Relaxed crystal structures

Hf2GeSiAs2 (P-4m2), relaxed in r2SCAN:
{"group": "P-4m2", "cell": {"a": 3.62, "c": 8.262}, "sites": [["Si", "1a", 0, 0, 0], ["Ge", "1b", 0.5, 0.5, 0], ["Hf", "2g", 0, 0.5, 0.2668], ["As", "2g", 0, 0.5, 0.6163]]}
